Relaxed structures from a DFT study of CHF3 adsorbed on amorphous Al2O3 with 7.2 OH per nm²

They can include metastable forms and reference structures, such as a clean host or a free molecule. Learned potentials proposed many of the starting structures, and made any amorphous part.

A slab (Al36CF3H15O61), relaxed in r2SCAN+rVV10 with the first 52 atoms held:
116
Lattice="10.3634 0 0 -0.0736 10.699 0 0 0 29" pbc="T T F"
H 0.559 4.656 5
H 9.607 0.713 5.199
H 5.632 10.403 5.731
O 0.467 5.129 5.829
O 9.748 10.666 5.761
H 9.216 6.821 6.071
O 5.081 10.394 6.52
H 5.85 3.325 6.611
H 1.074 0.032 6.696
O 8.667 6.339 6.703
O 9.895 2.857 6.856
O 7.309 9.059 6.923
O 7.394 1.112 7.008
O 5.21 2.731 7.013
O 2.407 3.369 7.13
Al 9.449 4.684 7.081
Al 1.776 5.05 7.104
O 2.843 6.349 7.106
Al 8.641 10.293 7.097
O 1.708 0.529 7.281
Al 1.059 2.227 7.485
Al 5.694 1.061 7.626
O 7.882 4.029 7.639
O 9.609 8.793 7.656
Al 8.473 2.212 7.85
Al 5.698 9.097 7.78
Al 8.071 7.673 7.858
O 3.776 9.044 8.201
Al 3.864 3.176 8.336
O 0.419 4.942 8.326
O 9.387 0.712 8.424
Al 3.141 7.388 8.432
O 4.031 1.361 8.509
O 6.329 7.542 8.528
Al 2.936 10.63 8.5
O 5.972 10.427 8.972
Al 6.879 4.149 9.114
O 0.801 2.328 9.245
O 5.134 4.168 9.174
Al 10.305 8.272 9.16
O 1.593 7.613 9.329
O 9.011 7.104 9.36
O 7.605 2.534 9.503
O 2.728 4.054 9.619
Al 0.226 0.58 9.739
O 4.096 6.629 9.674
Al 0.954 4.024 9.782
O 1.936 10.629 9.955
O 7.274 5.504 10.122
Al 5.875 6.843 10.183
O 9.971 9.604 10.252
Al 4.009 4.947 10.604
Al 5.885 10.121 10.64
Al 8.89 5.935 10.699
O 10.056 4.549 10.954
Al 8.015 1.815 11.088
Al 1.992 7.269 11.084
O 9.744 1.323 11.225
O 6.372 8.449 11.19
O 4.387 10.542 11.493
O 6.891 0.549 11.575
O 2.471 5.646 11.564
O 5.237 5.968 11.617
O 0.276 7.429 11.672
Al 2.553 10.396 11.691
O 4.504 3.571 11.778
Al 10.097 9.128 11.896
O 2.743 8.532 12.061
O 7.623 3.114 12.184
O 2.303 1.429 12.32
O 8.617 5.94 12.505
O 0.88 10.224 12.535
Al 0.407 1.204 12.729
Al 3.486 2.584 12.84
Al 6.005 3.335 12.784
Al 9.682 4.377 12.808
Al 7.067 8.512 12.869
Al 5.345 0.235 13.038
O 8.818 8.626 12.962
Al 2.268 5.349 13.308
Al 5.129 6.141 13.32
O 0.291 2.92 13.351
O 5.068 1.912 13.501
O 0.551 5.522 13.541
Al 9.968 7.054 13.47
H 1.243 3.252 13.672
O 2.607 3.731 13.803
O 6.488 7.149 13.796
O 6.621 9.995 13.783
O 6.046 4.719 13.916
O 3.493 6.553 13.866
Al 2.867 8.327 13.932
O 3.896 9.982 13.891
O 9.429 0.919 13.981
Al 7.638 5.645 14.081
O 0.999 8.052 14.194
O 8.646 4.158 14.327
Al 8.035 10.654 14.662
Al 9.138 2.533 14.843
O 8.851 6.752 14.941
H 3.9 10.069 14.861
H 0.85 8.401 15.082
O 7.583 1.576 15.328
H 8.558 7.599 15.34
F 1.912 0.593 15.4
O 3.101 8.568 15.678
O 8.441 9.417 15.805
H 6.912 1.811 15.968
O 10.046 2.659 16.312
H 3.08 7.822 16.275
H 9.084 9.617 16.488
H 10.296 3.552 16.555
C 1.632 0.501 16.717
F 0.82 10.075 16.895
H 1.065 1.377 17.03
F 2.782 0.351 17.375

A slab (Al36CF3H15O61), relaxed in r2SCAN+rVV10 with the first 52 atoms held:
116
Lattice="10.3634 0 0 -0.0736 10.699 0 0 0 29" pbc="T T F"
H 0.559 4.656 5
H 9.607 0.713 5.199
H 5.632 10.403 5.731
O 0.467 5.129 5.829
O 9.748 10.666 5.761
H 9.216 6.821 6.071
O 5.081 10.394 6.52
H 5.85 3.325 6.611
H 1.074 0.032 6.696
O 8.667 6.339 6.703
O 9.895 2.857 6.856
O 7.309 9.059 6.923
O 7.394 1.112 7.008
O 5.21 2.731 7.013
O 2.407 3.369 7.13
Al 9.449 4.684 7.081
Al 1.776 5.05 7.104
O 2.843 6.349 7.106
Al 8.641 10.293 7.097
O 1.708 0.529 7.281
Al 1.059 2.227 7.485
Al 5.694 1.061 7.626
O 7.882 4.029 7.639
O 9.609 8.793 7.656
Al 8.473 2.212 7.85
Al 5.698 9.097 7.78
Al 8.071 7.673 7.858
O 3.776 9.044 8.201
Al 3.864 3.176 8.336
O 0.419 4.942 8.326
O 9.387 0.712 8.424
Al 3.141 7.388 8.432
O 4.031 1.361 8.509
O 6.329 7.542 8.528
Al 2.936 10.63 8.5
O 5.972 10.427 8.972
Al 6.879 4.149 9.114
O 0.801 2.328 9.245
O 5.134 4.168 9.174
Al 10.305 8.272 9.16
O 1.593 7.613 9.329
O 9.011 7.104 9.36
O 7.605 2.534 9.503
O 2.728 4.054 9.619
Al 0.226 0.58 9.739
O 4.096 6.629 9.674
Al 0.954 4.024 9.782
O 1.936 10.629 9.955
O 7.274 5.504 10.122
Al 5.875 6.843 10.183
O 9.971 9.604 10.252
Al 4.009 4.947 10.604
Al 5.891 10.122 10.644
Al 8.889 5.938 10.711
O 10.048 4.543 10.953
Al 8.023 1.816 11.085
Al 1.99 7.263 11.079
O 9.75 1.327 11.211
O 6.374 8.449 11.2
O 4.392 10.535 11.502
O 6.891 0.559 11.575
O 2.475 5.645 11.567
O 5.232 5.976 11.618
O 0.265 7.416 11.656
Al 2.557 10.391 11.685
O 4.518 3.564 11.763
Al 10.095 9.12 11.896
O 2.74 8.528 12.056
O 7.662 3.122 12.189
O 2.309 1.424 12.325
O 8.6 5.923 12.527
O 0.885 10.218 12.528
Al 0.406 1.197 12.707
Al 3.5 2.584 12.827
Al 6.025 3.333 12.771
Al 9.636 4.351 12.808
Al 7.066 8.498 12.884
Al 5.351 0.23 13.047
O 8.816 8.617 12.96
Al 2.262 5.348 13.308
Al 5.137 6.135 13.322
O 0.287 2.904 13.361
Al 9.962 7.025 13.444
O 5.08 1.911 13.492
O 0.541 5.492 13.524
H 1.245 3.253 13.649
O 2.607 3.724 13.792
O 6.487 7.146 13.832
O 6.631 9.995 13.791
O 9.418 0.9 13.928
O 6.044 4.707 13.891
O 3.495 6.554 13.876
Al 2.854 8.322 13.925
O 3.898 9.975 13.907
Al 7.627 5.631 14.18
O 0.996 8.028 14.157
O 8.651 4.131 14.367
Al 8.056 10.645 14.667
Al 9.204 2.5 14.847
O 8.903 6.758 14.941
H 3.909 10.024 14.881
H 0.865 8.297 15.075
H 8.62 7.606 15.345
O 7.658 1.557 15.392
O 2.999 8.599 15.688
O 8.492 9.402 15.799
H 7.063 1.797 16.103
O 10.101 2.574 16.319
H 0.631 2.914 16.34
F 7.025 5.452 16.34
H 3.137 7.854 16.272
H 8.957 9.646 16.6
H 8.87 4.707 16.758
C 7.904 4.861 17.235
F 7.339 3.706 17.593
F 7.96 5.658 18.292
